Relaxed crystal structures

V2MoO8 (C2/m), relaxed in r2SCAN:
{"group": "C2/m", "cell": {"a": 19.188, "b": 3.71, "c": 3.857, "beta": 90.21}, "sites": [["V", "4i", 0.1896, 0, 0.091], ["Mo", "2a", 0, 0, 0], ["O", "2b", 0, 0.5, 0], ["O", "2c", 0, 0, 0.5], ["O", "4i", 0.0987, 0, 0.0045], ["O", "4i", 0.189, 0, 0.5026], ["O", "4i", 0.2913, 0, 0.9935]]}

Cu3MoO6 (P1), relaxed in r2SCAN:
{"group": "P1", "cell": {"a": 5.692, "b": 5.397, "c": 5.755, "alpha": 53.91, "beta": 51.73, "gamma": 58.67}, "sites": [["Mo", "1a", 0.35, 0.335, 0.36], ["Cu", "1a", 0.1335, 0.1306, 0.1591], ["Cu", "1a", 0.6602, 0.5948, 0.5922], ["Cu", "1a", 0.8761, 0.8164, 0.9069], ["O", "1a", 0.5418, 0.9796, 0.2577], ["O", "1a", 0.2661, 0.5164, 0.9406], ["O", "1a", 0.9493, 0.1968, 0.5558], ["O", "1a", 0.3319, 0.1273, 0.7454], ["O", "1a", 0.6811, 0.4897, 0.1134], ["O", "1a", 0.0404, 0.7127, 0.3984]]}

Cu3MoO6 (P1), relaxed in r2SCAN:
{"group": "P1", "cell": {"a": 5.994, "b": 5.286, "c": 5.731, "alpha": 57.69, "beta": 48.61, "gamma": 59.4}, "sites": [["Mo", "1a", 0.375, 0.32, 0.335], ["Cu", "1a", 0.1288, 0.1463, 0.1506], ["Cu", "1a", 0.6952, 0.6004, 0.5757], ["Cu", "1a", 0.8395, 0.836, 0.8457], ["O", "1a", 0.6085, 0.9474, 0.241], ["O", "1a", 0.3234, 0.4757, 0.9686], ["O", "1a", 0.9689, 0.2, 0.5432], ["O", "1a", 0.2971, 0.1503, 0.7392], ["O", "1a", 0.6814, 0.4862, 0.1238], ["O", "1a", 0.0321, 0.7307, 0.444]]}

Cu2MoO5 (Cm), relaxed in r2SCAN:
{"group": "Cm", "cell": {"a": 10.174, "b": 3.781, "c": 6.852, "beta": 133.34}, "sites": [["Mo", "2a", 0.032, 0, 0.036], ["Cu", "2a", 0.2163, 0, 0.6937], ["Cu", "2a", 0.4467, 0, 0.3236], ["O", "2a", 0.4811, 0, 1.0471], ["O", "2a", 0.0596, 0, 0.8177], ["O", "2a", 0.9873, 0, 0.3266], ["O", "2a", 0.2642, 0, 0.342], ["O", "2a", 0.7581, 0, 0.7486]]}

Cu3MoO6 (P-1), relaxed in r2SCAN:
{"group": "P-1", "cell": {"a": 8.825, "b": 5.807, "c": 5.085, "alpha": 85.62, "beta": 75.66, "gamma": 67.51}, "sites": [["Mo", "2i", 0.0455, 0.1522, 0.2269], ["Cu", "2i", 0.3166, 0.101, 0.5685], ["Cu", "2i", 0.3213, 0.593, 0.5414], ["Cu", "2i", 0.4958, 0.2518, 0.0043], ["O", "2i", 0.1434, 0.0481, 0.8773], ["O", "2i", 0.1287, 0.834, 0.4006], ["O", "2i", 0.1753, 0.2774, 0.3257], ["O", "2i", 0.1364, 0.5816, 0.8138], ["O", "2i", 0.5072, -0.017, 0.2484], ["O", "2i", 0.511, 0.4868, 0.2439]]}

Cu3MoO6 (P-1), relaxed in r2SCAN:
{"group": "P-1", "cell": {"a": 8.136, "b": 5.86, "c": 5.047, "alpha": 88.11, "beta": 76.52, "gamma": 87.26}, "sites": [["Mo", "2i", 0.0394, 0.1828, 0.2357], ["Cu", "2i", 0.32, 0.0034, 0.5784], ["Cu", "2i", 0.318, 0.5083, 0.5394], ["Cu", "2i", 0.5016, 0.2507, 0.006], ["O", "2i", 0.1398, 0.096, 0.8926], ["O", "2i", 0.1367, 0.9174, 0.4225], ["O", "2i", 0.18, 0.3679, 0.3238], ["O", "2i", 0.1316, 0.6276, 0.8029], ["O", "2i", 0.497, -0.0168, 0.2493], ["O", "2i", 0.5142, 0.4931, 0.2437]]}
